Relaxed point defects in TiPd2Zn (I4/mmm)

Each is one defect in a periodic cell, named by the atoms that it adds and removes. Nearby atoms may have rearranged, and its site needn't be the most stable one. Unless it was free, the lattice is the bulk crystal's, which may come from another functional.

One Ti vacancy (Pd32Ti15Zn16), relaxed in r2SCAN:
63
Lattice="0 7.9069 7.4373 7.9069 0 7.4373 15.8137 15.8137 14.8747" pbc="T T T"
Zn 3.953 0 3.719
Zn 0 3.953 3.719
Zn 3.953 3.953 3.719
Pd 3.959 1.98 5.587
Pd 5.927 3.948 5.587
Pd 1.98 3.959 5.587
Pd 3.948 5.927 5.587
Zn 6.021 1.885 7.437
Ti 7.907 3.938 7.437
Ti 3.953 3.953 7.437
Zn 5.926 5.926 7.437
Zn 1.885 6.021 7.437
Ti 3.938 7.907 7.437
Ti 7.907 7.907 7.437
Pd 5.927 3.948 9.287
Pd 3.948 5.927 9.287
Pd 7.907 5.93 9.293
Pd 5.93 7.907 9.293
Ti 5.931 5.931 11.155
Ti 9.883 5.931 11.155
Zn 7.907 7.907 11.167
Zn 11.86 7.907 11.156
Ti 5.931 9.883 11.155
Ti 9.883 9.883 11.155
Zn 7.907 11.86 11.156
Zn 11.86 11.86 11.156
Pd 7.907 5.923 12.984
Pd 5.923 7.907 12.984
Pd 9.891 7.907 12.984
Pd 13.836 7.907 13.019
Pd 7.907 9.891 12.984
Pd 11.854 9.886 13.025
Pd 9.886 11.854 13.025
Pd 13.834 11.866 13.025
Pd 7.907 13.836 13.019
Pd 11.866 13.834 13.025
Zn 9.792 9.792 14.875
Zn 13.833 9.887 14.875
Ti 11.86 11.86 14.875
Ti 15.814 11.876 14.875
Zn 9.887 13.833 14.875
Zn 13.928 13.928 14.875
Ti 11.876 15.814 14.875
Pd 11.854 9.886 16.725
Pd 15.814 9.884 16.731
Pd 9.886 11.854 16.725
Pd 13.834 11.866 16.725
Pd 11.866 13.834 16.725
Pd 9.884 15.814 16.731
Pd 15.814 13.83 16.765
Pd 13.83 15.814 16.765
Pd 17.798 15.814 16.765
Pd 15.814 17.798 16.765
Ti 13.838 13.838 18.595
Ti 17.789 13.838 18.595
Zn 15.814 15.814 18.583
Ti 13.838 17.789 18.595
Ti 17.789 17.789 18.595
Pd 17.791 15.814 20.456
Pd 15.814 17.791 20.456
Zn 17.794 17.794 22.312
Pd 19.773 17.793 24.162
Pd 17.793 19.773 24.162

One Pd vacancy (Pd31Ti16Zn16), relaxed in r2SCAN:
63
Lattice="0 7.9069 7.4373 7.9069 0 7.4373 15.8137 15.8137 14.8747" pbc="T T T"
Ti 1.949 1.977 3.611
Zn 3.957 3.952 3.727
Pd 5.936 0.007 5.586
Pd 3.946 1.977 5.559
Pd 5.936 3.946 5.586
Pd 3.953 5.93 5.578
Ti 3.952 3.952 7.432
Zn 1.976 5.927 7.429
Zn 5.931 5.933 7.429
Ti 7.907 3.926 7.545
Pd 5.918 3.966 9.297
Pd 3.953 5.93 9.297
Pd 7.907 5.946 9.295
Pd 1.989 7.894 9.297
Pd 5.934 7.911 9.297
Pd 9.88 7.911 9.297
Pd 3.969 9.884 9.298
Pd 7.907 9.884 9.297
Zn 7.907 3.937 11.083
Ti 9.882 5.931 11.161
Zn 7.907 7.913 11.181
Zn 11.857 7.908 11.165
Ti 5.942 9.884 11.174
Ti 9.871 9.884 11.174
Zn 7.907 11.854 11.181
Zn 11.857 11.859 11.165
Pd 9.878 7.914 13.024
Pd 11.868 9.884 12.997
Pd 9.878 11.853 13.024
Pd 7.907 13.83 13.034
Pd 11.86 13.837 13.015
Pd 7.907 9.884 13.107
Ti 11.861 7.909 14.87
Zn 9.867 9.884 14.948
Zn 13.844 9.884 14.85
Ti 11.861 11.858 14.87
Zn 9.882 13.84 14.866
Zn 13.838 13.834 14.866
Ti 15.814 15.841 14.982
Pd 9.896 11.873 16.734
Pd 13.841 11.856 16.734
Pd 17.786 11.856 16.734
Pd 11.86 13.837 16.734
Pd 15.814 13.821 16.732
Pd 13.825 15.801 16.734
Pd 11.845 17.79 16.736
Zn 15.814 15.83 18.52
Ti 13.864 17.79 18.486
Ti 13.839 13.836 18.598
Ti 17.789 13.836 18.598
Zn 19.77 15.815 18.602
Pd 13.844 15.819 20.445
Pd 17.783 15.819 20.445
Pd 15.814 17.79 20.361
Pd 13.844 19.761 20.445
Pd 17.783 19.761 20.445
Pd 15.814 21.751 20.471
Ti 15.814 15.826 22.294
Ti 19.766 15.816 22.307
Zn 17.784 17.79 22.287
Ti 15.814 19.755 22.294
Zn 21.76 17.79 22.385
Ti 21.746 21.745 26.036

One Zn vacancy (Pd32Ti16Zn15), relaxed in r2SCAN:
63
Lattice="0 7.9069 7.4373 7.9069 0 7.4373 15.8137 15.8137 14.8747" pbc="T T T"
Zn 3.953 3.953 3.719
Zn 5.924 1.983 7.408
Ti 3.953 3.953 7.437
Ti 7.907 3.953 7.437
Zn 1.983 5.924 7.408
Ti 3.953 7.907 7.437
Zn 5.924 5.924 7.466
Ti 7.907 7.907 7.468
Pd 7.907 1.953 9.261
Pd 9.882 3.94 9.307
Pd 7.907 5.924 9.315
Pd 1.953 7.907 9.261
Pd 5.924 7.907 9.315
Pd 9.89 7.907 9.315
Pd 3.94 9.882 9.307
Pd 7.907 9.89 9.315
Ti 9.891 5.923 11.156
Zn 7.907 7.907 11.156
Ti 5.923 9.891 11.156
Ti 9.891 9.891 11.156
Zn 11.86 11.86 11.156
Pd 7.907 5.924 12.997
Pd 11.873 5.932 13.005
Pd 5.924 7.907 12.997
Pd 9.89 7.907 12.997
Pd 7.907 9.89 12.997
Pd 11.873 9.882 13.005
Pd 5.932 11.873 13.005
Pd 9.882 11.873 13.005
Pd 13.861 7.907 13.051
Pd 7.907 13.861 13.051
Ti 7.907 7.907 14.844
Zn 9.89 9.89 14.846
Zn 13.831 13.831 14.846
Zn 13.831 9.89 14.904
Ti 11.86 11.86 14.875
Ti 15.814 11.86 14.875
Zn 9.89 13.831 14.904
Ti 11.86 15.814 14.875
Pd 13.839 11.873 16.745
Pd 17.789 11.873 16.745
Pd 11.873 13.839 16.745
Pd 15.814 13.861 16.698
Pd 13.861 15.814 16.698
Pd 11.873 17.789 16.745
Zn 15.814 11.892 18.593
Ti 13.935 13.935 18.593
Ti 17.693 13.935 18.593
Zn 11.892 15.814 18.593
Zn 19.735 15.814 18.593
Ti 13.935 17.693 18.593
Ti 17.693 17.693 18.593
Zn 15.814 19.735 18.593
Pd 19.754 13.839 20.442
Pd 19.754 17.789 20.442
Pd 13.839 19.754 20.442
Pd 17.789 19.754 20.442
Pd 17.767 15.814 20.488
Pd 15.814 17.767 20.488
Zn 17.797 17.797 22.341
Pd 21.745 19.754 24.182
Pd 19.754 21.745 24.182
Ti 21.737 21.737 26.031
